Relaxed crystal structures

Cs2ZnOs(CN)6 (Fm-3m), relaxed in r2SCAN+rVV10:
{"group": "Fm-3m", "cell": {"a": 10.572}, "sites": [["Cs", "8c", 0.25, 0.25, 0.25], ["Zn", "4a", 0, 0, 0], ["Os", "4b", 0.5, 0.5, 0.5], ["C", "24e", 0.3097, 0, 0], ["N", "24e", 0.1993, 0, 0]]}

ZnPt(CN)4 (P42/mcm), relaxed in r2SCAN+rVV10:
{"group": "P4_2/mcm", "cell": {"a": 5.271, "c": 13.621}, "sites": [["Pt", "2a", 0, 0, 0], ["Zn", "2d", 0.5, 0.5, 0.25], ["C", "8o", 0.1854, 0.1854, 0.1027], ["N", "8o", 0.2935, 0.2935, 0.1636]]}

ZnC8N6 (Pmna), relaxed in r2SCAN+rVV10:
{"group": "Pmna", "cell": {"a": 7.457, "b": 5.3, "c": 10.294}, "sites": [["Zn", "2a", 0, 0, 0], ["N", "8i", 0.2082, 0.2226, 0.0763], ["C", "8i", 0.3398, 0.3114, 0.1146], ["C", "4h", 0.5, 0.418, 0.158], ["C", "4h", 0.5, 0.6171, 0.2471], ["N", "4h", 0.5, 0.7815, 0.3215]]}

ZnC2H6 (Pnnm), relaxed in r2SCAN+rVV10:
{"group": "Pnnm", "cell": {"a": 6.764, "b": 6.204, "c": 4.048}, "sites": [["Zn", "2a", 0, 0, 0], ["C", "4g", 0.165, 0.2534, 0], ["H", "4g", 0.3211, 0.208, 0], ["H", "8h", 0.1369, 0.3534, 0.2171]]}

ZnC2H5Cl (Pmn21), relaxed in r2SCAN+rVV10:
{"group": "Pmn2_1", "cell": {"a": 3.848, "b": 10.534, "c": 4.777}, "sites": [["Zn", "2a", 0, 0.119, 0], ["Cl", "2a", 0, 0.9117, 0.854], ["C", "2a", 0, 0.2961, 0.8886], ["C", "2a", 0, 0.3858, 0.139], ["H", "4b", 0.2272, 0.3119, 0.7561], ["H", "2a", 0, 0.4854, 1.0737], ["H", "4b", 0.2274, 0.3718, 0.2717]]}

ZnC2PH6Cl (Cmc21), relaxed in r2SCAN+rVV10:
{"group": "Cmc2_1", "cell": {"a": 4.09, "b": 20.747, "c": 6.478}, "sites": [["Zn", "4a", 0, 0.0594, 0.34], ["Cl", "4a", 0, 0.0446, -0.027], ["P", "4a", 0, 0.6106, 0.3943], ["C", "4a", 0, 0.6472, 0.6521], ["C", "4a", 0, 0.6824, 0.2267], ["H", "4a", 0, 0.6092, 0.7679], ["H", "8b", 0.2176, 0.677, 0.6739], ["H", "4a", 0, 0.6675, 0.0653], ["H", "8b", 0.2168, 0.7117, 0.2558]]}

ZnC2PH6F (P21/c), relaxed in r2SCAN+rVV10:
{"group": "P2_1/c", "cell": {"a": 10.166, "b": 5.689, "c": 8.001, "beta": 99.16}, "sites": [["Zn", "4e", 0.1267, 0.248, 0.2769], ["F", "4e", 0.0009, 0.4992, 0.2012], ["P", "4e", 0.2261, 0.3624, 0.5465], ["C", "4e", 0.4023, 0.2696, 0.5798], ["C", "4e", 0.2384, 0.6849, 0.5469], ["H", "4e", 0.4075, 0.0791, 0.5937], ["H", "4e", 0.4572, 0.3497, 0.6942], ["H", "4e", 0.4504, 0.3184, 0.4723], ["H", "4e", 0.1389, 0.7621, 0.5313], ["H", "4e", 0.2942, 0.7466, 0.6671], ["H", "4e", 0.2878, 0.7467, 0.4434]]}

ZnC2PH6Cl (P21/c), relaxed in r2SCAN+rVV10:
{"group": "P2_1/c", "cell": {"a": 8.788, "b": 6.526, "c": 11.375, "beta": 127.01}, "sites": [["Zn", "4e", 0.0273, -0.0417, 0.8666], ["Cl", "4e", 0.1961, 0.8556, 0.1141], ["P", "4e", 0.164, 0.2254, 0.8233], ["C", "4e", 0.2772, 0.4023, -0.0198], ["C", "4e", 0.3655, 0.1526, 0.8231], ["H", "4e", 0.1735, 0.4499, -0.0021], ["H", "4e", 0.3286, 0.5391, 0.9586], ["H", "4e", 0.3972, 0.3285, 0.0801], ["H", "4e", 0.33, 0.0195, 0.7531], ["H", "4e", 0.4036, 0.2799, 0.7833], ["H", "4e", 0.4892, 0.1155, 0.9347]]}

Zn(CN)(NH2) (Pmc21), relaxed in r2SCAN+rVV10:
{"group": "Pmc2_1", "cell": {"a": 3.408, "b": 4.861, "c": 8.27}, "sites": [["Zn", "2a", 0, 0.3213, 0.25], ["C", "2a", 0, 0.0621, 0.4398], ["N", "2a", 0, 0.9182, 0.5514], ["N", "2b", 0.5, 0.5297, 0.2433], ["H", "2b", 0.5, 0.662, 0.3386], ["H", "2b", 0.5, 0.6572, 0.1458]]}
